Relaxed surfaces of BaCu2S2 (Pnma)

Miller indices refer to the conventional cell with roughly a = 9.3 Å, b = 4.0 Å, c = 10.4 Å. A slab's termination, or an adsorbate's site, needn't be the most stable one. Unless it was free, the lattice is the bulk crystal's, which may come from another functional.

A (210) slab (16 Ba, 32 Cu and 32 S atoms), relaxed in r2SCAN:
80
Lattice="10.3551 0 0 0 12.2547 0 0 0 27.4285" pbc="T T F"
S 8.434 2.961 7.78
S 7.099 9.088 7.78
Ba 7.289 0.018 8.14
Ba 8.243 6.146 8.14
Cu 6.375 3.352 8.529
Cu 9.158 9.48 8.529
Cu 10.301 3.557 8.636
Cu 5.232 9.684 8.636
S 5.458 5.356 8.913
S 10.075 11.484 8.913
S 4.873 1.732 9.256
S 0.305 7.859 9.256
Ba 1.93 1.019 9.826
S 1.662 4.255 9.815
Ba 3.248 7.147 9.826
S 3.516 10.382 9.815
Cu 4.117 3.79 10.116
Cu 1.061 9.917 10.116
Cu 4.793 0.004 10.854
Cu 0.384 6.131 10.854
Cu 9.948 3.753 11.001
Cu 6.281 5.896 10.975
Cu 5.585 9.88 11.001
Cu 9.252 12.023 10.975
Ba 7.01 2.478 11.446
Ba 8.523 8.605 11.446
S 8.531 5.441 11.528
S 7.002 11.569 11.528
S 9.947 1.735 12.044
S 5.586 7.862 12.044
S 4.743 4.354 12.383
S 0.435 10.481 12.383
S 3.463 0.789 12.775
S 1.715 6.917 12.775
Ba 1.888 3.616 13.077
Ba 3.29 9.743 13.077
Cu 1.191 0.273 13.216
Cu 3.986 6.4 13.216
Cu 5.583 0.064 13.446
Cu 9.95 6.192 13.446
Cu 4.772 2.581 13.982
Cu 0.405 8.708 13.982
Cu 9.164 2.372 14.212
Cu 6.369 8.5 14.212
Ba 7.066 5.157 14.352
Ba 8.467 11.284 14.352
S 6.892 1.856 14.654
S 8.64 7.983 14.654
S 9.92 4.419 15.045
S 5.612 10.546 15.045
S 0.408 0.911 15.384
S 4.769 7.038 15.384
S 3.353 3.331 15.9
S 1.824 9.459 15.9
Ba 3.345 0.167 15.982
Ba 1.832 6.295 15.982
Cu 4.77 5.02 16.427
Cu 0.407 11.147 16.427
Cu 1.103 2.877 16.453
Cu 4.074 9.004 16.453
Cu 5.562 2.641 16.575
Cu 9.971 8.769 16.575
Cu 9.294 4.983 17.313
Cu 6.238 11.11 17.313
Ba 8.425 1.626 17.602
S 6.839 4.518 17.613
Ba 7.107 7.753 17.602
S 8.693 10.645 17.613
S 5.482 0.914 18.173
S 10.05 7.041 18.173
S 0.28 3.416 18.516
S 4.897 9.544 18.516
Cu 5.123 5.216 18.793
Cu 0.054 11.343 18.793
Cu 1.197 5.42 18.9
Cu 3.981 11.548 18.9
Ba 3.066 2.627 19.288
Ba 2.112 8.754 19.288
S 3.257 5.812 19.648
S 1.921 11.939 19.648

A (210) slab (16 Ba, 32 Cu and 32 S atoms), relaxed in r2SCAN:
80
Lattice="10.3551 0 0 0 12.2547 0 0 0 27.5555" pbc="T T F"
S 4.725 1.862 7.78
S 0.452 7.99 7.78
Ba 1.957 0.883 8.435
S 1.718 4.215 8.378
Ba 3.221 7.01 8.435
S 3.46 10.343 8.378
Cu 0.184 6.023 8.789
Cu 4.993 12.151 8.789
Cu 3.844 3.533 8.963
Cu 1.333 9.66 8.963
Cu 10.098 3.721 9.352
Cu 5.435 9.849 9.352
Ba 6.946 2.417 9.748
Ba 8.586 8.544 9.748
S 8.654 5.376 10.068
Cu 6.471 5.863 10.099
S 6.879 11.504 10.068
Cu 9.062 11.991 10.099
S 9.942 1.779 10.472
S 5.59 7.907 10.472
S 4.8 4.455 10.835
S 0.377 10.582 10.835
S 3.386 0.864 11.428
S 1.791 6.991 11.428
Ba 1.895 3.705 11.602
Ba 3.282 9.833 11.602
Cu 5.588 0.079 11.909
Cu 1.12 0.343 11.85
Cu 9.944 6.206 11.909
Cu 4.058 6.47 11.85
Cu 4.772 2.546 12.449
Cu 0.405 8.673 12.449
Cu 9.19 2.326 12.654
Cu 6.343 8.453 12.654
Ba 7.055 5.034 13.049
Ba 8.477 11.161 13.049
S 6.892 1.825 13.096
S 8.64 7.952 13.096
S 9.982 4.386 13.565
S 5.55 10.513 13.565
S 0.373 0.905 13.991
S 4.805 7.032 13.991
Ba 3.3 0.257 14.506
S 3.463 3.466 14.459
Ba 1.878 6.384 14.506
S 1.715 9.593 14.459
Cu 1.166 2.965 14.901
Cu 4.012 9.092 14.901
Cu 5.583 2.745 15.106
Cu 9.95 8.872 15.106
Cu 4.767 5.212 15.647
Cu 0.411 11.339 15.647
Cu 9.235 4.948 15.705
Cu 6.297 11.075 15.705
Ba 8.46 1.585 15.953
Ba 7.073 7.713 15.953
S 6.969 4.427 16.127
S 8.564 10.554 16.127
S 5.555 0.836 16.72
S 9.978 6.963 16.72
S 0.413 3.511 17.084
S 4.765 9.639 17.084
Cu 1.293 5.555 17.457
S 3.476 6.042 17.488
Cu 3.885 11.682 17.457
S 1.701 12.169 17.488
Ba 3.409 2.873 17.808
Ba 1.769 9.001 17.808
Cu 0.257 1.569 18.203
Cu 4.92 7.697 18.203
Cu 6.511 1.758 18.592
Cu 9.022 7.885 18.592
Cu 5.362 5.395 18.766
Cu 10.171 11.522 18.766
Ba 8.399 4.408 19.121
Ba 7.134 10.535 19.121
S 8.637 1.075 19.177
S 6.895 7.203 19.177
S 5.63 3.428 19.775
S 9.903 9.556 19.775

A (012) slab (16 Ba, 32 Cu and 32 S atoms), relaxed in r2SCAN with the first 30 atoms held:
80
Lattice="9.2381 0 0 0 13.1173 0 0 0 27.9871" pbc="T T F"
Cu 8.715 12.802 11.679
S 4.448 3.217 11.875
Ba 6.83 9.85 11.934
S 6.066 6.838 12.141
Cu 8.472 6.818 12.126
S 1.447 0.956 12.667
Cu 3.853 0.976 12.683
S 9.067 4.578 12.933
Ba 2.211 11.061 12.875
Cu 4.096 8.11 13.13
Cu 5.142 5.007 13.268
Ba 7.027 2.056 13.523
S 0.172 8.54 13.464
Cu 5.385 12.141 13.715
S 7.791 12.161 13.731
Cu 0.766 6.299 14.272
S 3.172 6.279 14.256
Ba 2.408 3.267 14.464
S 4.791 9.9 14.523
Cu 0.523 0.316 14.719
Cu 8.715 10.33 14.857
S 4.448 0.745 15.054
Ba 6.83 7.379 15.112
Cu 8.472 4.346 15.304
S 6.066 4.367 15.32
S 1.447 11.602 15.846
Cu 3.853 11.622 15.862
S 9.067 2.106 16.112
Ba 2.211 8.59 16.053
Cu 4.096 5.639 16.308
S 1.399 3.42 7.835
Ba 2.876 8.418 7.934
S 3.273 11.508 7.889
Cu 3.603 3.794 8.327
S 5.114 2.116 8.39
Ba 6.48 12.434 8.552
Cu 0.576 5.168 8.712
S 4.248 5.929 8.655
S 5.838 9.366 8.794
Cu 7.507 8.088 9.134
Cu 1.548 11.163 9.076
Cu 9.213 2.661 9.238
Ba 2.59 0.94 9.575
S 9.206 6.956 9.742
Ba 6.604 4.542 9.926
Cu 4.001 10.7 9.974
Cu 5.175 7.504 10.11
S 9.145 10.963 10.358
S 7.902 1.515 10.519
Cu 5.503 1.543 10.605
Cu 0.769 8.812 11.015
S 3.134 8.786 11.064
Ba 2.518 5.693 11.247
S 4.875 12.433 11.355
Cu 0.312 2.713 11.777
Cu 4.931 2.61 16.211
S 0.256 6.007 16.632
Ba 7.138 12.748 16.74
S 7.753 9.654 16.923
Cu 5.388 9.629 16.972
Cu 0.884 3.78 17.382
S 3.283 3.808 17.468
S 4.525 7.477 17.629
Cu 0.556 10.936 17.877
Cu 8.62 7.74 18.013
Ba 1.985 0.781 18.062
S 4.587 11.484 18.246
Ba 7.209 4.383 18.412
Cu 4.594 2.662 18.749
Cu 6.167 7.277 18.911
Cu 2.888 10.352 18.853
S 1.219 9.074 19.193
Cu 5.195 0.155 19.275
S 8.867 12.512 19.332
Ba 1.861 6.007 19.435
S 0.495 3.207 19.597
Cu 8.222 1.529 19.66
S 7.892 6.932 20.098
Ba 7.495 10.022 20.053
S 6.018 1.903 20.152

A (111) slab (12 Ba, 24 Cu and 24 S atoms), relaxed in r2SCAN with the first 24 atoms held:
60
Lattice="10.0772 0 0 1.6085 10.9932 0 0 0 26.7802" pbc="T T F"
Cu 3.294 3.212 11.377
S 3.776 9.269 11.427
Cu 1.531 0.505 11.927
S 2.658 5.442 11.877
Ba 10.685 9.085 12.227
Ba 10.061 3.562 12.3
Cu 7.751 1.018 12.657
Cu 7.374 8.229 12.721
S 9.18 6.448 12.922
S 6.892 3.199 13.036
Cu 3.517 7.371 12.962
S 3.337 1.758 13.209
S 9.957 0.72 13.571
S 8.011 10.273 13.744
Cu 1.309 6.101 13.819
S 5.722 7.023 13.858
Cu 5.543 1.46 14.124
Cu 7.529 5.242 14.059
Ba 4.842 9.91 14.48
Ba 4.218 4.387 14.554
Cu 1.686 1.973 14.853
S 2.168 8.03 14.904
S 1.049 4.203 15.353
Cu 1.531 10.259 15.404
S 3.99 7.014 8.285
Cu 4.642 4.98 8.5
Ba 1.515 4.794 8.791
Ba 2.337 10.088 8.793
S 10.709 7.693 9.409
S 4.827 3.068 9.478
S 8.639 4.355 9.521
Cu 9.424 2.157 9.633
Cu 9.099 9.321 9.62
Cu 7.035 2.67 9.702
Cu 5.104 8.234 9.794
S 1.535 1.835 10.003
S 7.95 0.489 10.165
Cu 2.842 7.209 10.387
S 7.263 8.257 10.376
Cu 9.142 6.458 10.551
Ba 4.912 0.256 10.909
Ba 6.083 5.482 11.129
Ba 8.82 7.989 15.651
Ba 8.383 2.222 15.872
Cu 5.76 7.014 16.229
S 7.64 5.215 16.404
Cu 1.983 6.262 16.393
S 5.344 1.989 16.615
S 1.682 0.643 16.777
Cu 9.799 5.238 16.987
Cu 3.87 0.321 17.147
Cu 7.868 10.802 17.078
Cu 5.803 4.15 17.16
S 6.263 9.116 17.259
S 10.076 10.404 17.302
S 4.194 5.778 17.371
Ba 2.488 3.384 17.987
Ba 3.311 8.677 17.989
Cu 10.26 8.491 18.28
S 10.913 6.458 18.495
